Relaxed structures: P42/mnm SnO2(110) on F-43m BAs(110)

3 cells of SnO2(110) on 4 of BAs(110), with [1-10] along [1-10]; the film is strained by +0.6% and −0.6% in the plane and +0.4% along its normal. The learned potential PET-MAD placed the film on the substrate, for up to three pairs of terminations. DFT then relaxed up to 6 Å on each side of the interface, with the rest of the substrate held and the rest of the film rigid, and the same atoms of each slab alone.

The strained slab of P42/mnm SnO2(110) alone (72 O and 36 Sn atoms), relaxed in r2SCAN+rVV10:
108
Lattice="6.7606 0 0 0 9.5609 0 0 0 33.6" pbc="T T F"
O 4.406 1.759 7.037
O 4.406 4.946 7.037
O 4.406 8.133 7.036
O 2.28 0.166 8.23
Sn 4.407 0.165 8.207
O 6.532 0.166 8.23
O 2.28 3.353 8.23
Sn 4.407 3.352 8.207
O 6.532 3.353 8.229
O 2.28 6.54 8.23
Sn 4.407 6.539 8.207
O 6.532 6.54 8.229
Sn 1.026 1.759 8.478
Sn 1.026 4.946 8.478
Sn 1.026 8.133 8.478
O 4.408 1.759 9.659
O 4.408 4.946 9.659
O 4.408 8.132 9.659
O 1.027 1.759 10.466
O 1.027 4.946 10.466
O 1.027 8.133 10.466
Sn 4.408 1.759 11.701
Sn 4.408 4.946 11.701
Sn 4.408 8.133 11.701
Sn 1.028 0.166 11.791
O 3.081 0.166 11.754
O 5.735 0.166 11.752
Sn 1.028 3.353 11.791
O 3.081 3.353 11.754
O 5.735 3.353 11.752
Sn 1.028 6.54 11.791
O 3.081 6.54 11.754
O 5.735 6.54 11.752
O 1.027 1.76 13.052
O 1.027 4.947 13.052
O 1.027 8.133 13.052
O 4.41 1.759 13.803
O 4.41 4.946 13.803
O 4.41 8.133 13.803
O 2.342 0.173 15.111
Sn 4.411 0.166 15.114
O 6.479 0.16 15.115
Sn 1.03 1.76 15.114
O 6.479 3.347 15.115
O 2.342 3.361 15.111
Sn 4.411 3.353 15.114
Sn 1.03 4.947 15.114
O 2.342 6.547 15.111
Sn 4.411 6.54 15.114
O 6.479 6.534 15.115
Sn 1.03 8.134 15.114
O 4.407 1.76 16.425
O 4.407 4.947 16.425
O 4.407 8.133 16.425
O 1.03 1.759 17.175
O 1.03 4.946 17.175
O 1.03 8.133 17.175
Sn 1.03 0.166 18.487
O 3.099 0.16 18.487
O 5.722 0.173 18.484
Sn 4.411 1.76 18.486
O 3.099 3.347 18.487
Sn 1.03 3.353 18.487
O 5.722 3.361 18.484
Sn 4.411 4.947 18.486
Sn 1.03 6.54 18.487
O 3.099 6.534 18.487
O 5.722 6.547 18.484
Sn 4.411 8.134 18.486
O 1.027 1.76 19.797
O 1.027 4.947 19.797
O 1.027 8.133 19.797
O 4.41 1.759 20.548
O 4.41 4.946 20.548
O 4.41 8.133 20.548
O 2.352 0.165 21.844
Sn 4.409 0.165 21.808
O 6.466 0.165 21.85
O 2.352 3.352 21.844
Sn 4.409 3.352 21.808
O 6.466 3.352 21.85
O 2.352 6.539 21.844
Sn 4.409 6.539 21.808
O 6.466 6.539 21.85
Sn 1.028 1.758 21.897
Sn 1.028 4.945 21.897
Sn 1.028 8.132 21.897
O 4.405 1.759 23.13
O 4.405 4.946 23.13
O 4.405 8.133 23.13
O 1.03 1.757 23.946
O 1.03 4.944 23.946
O 1.03 8.131 23.946
Sn 4.407 1.76 25.126
Sn 4.407 4.947 25.126
Sn 4.407 8.134 25.126
Sn 1.028 0.166 25.393
O 3.155 0.166 25.39
O 5.661 0.166 25.382
Sn 1.028 3.353 25.393
O 3.155 3.353 25.39
O 5.661 3.353 25.382
Sn 1.028 6.54 25.393
O 3.155 6.54 25.39
O 5.661 6.54 25.382
O 1.023 1.76 26.566
O 1.023 4.947 26.566
O 1.023 8.134 26.566
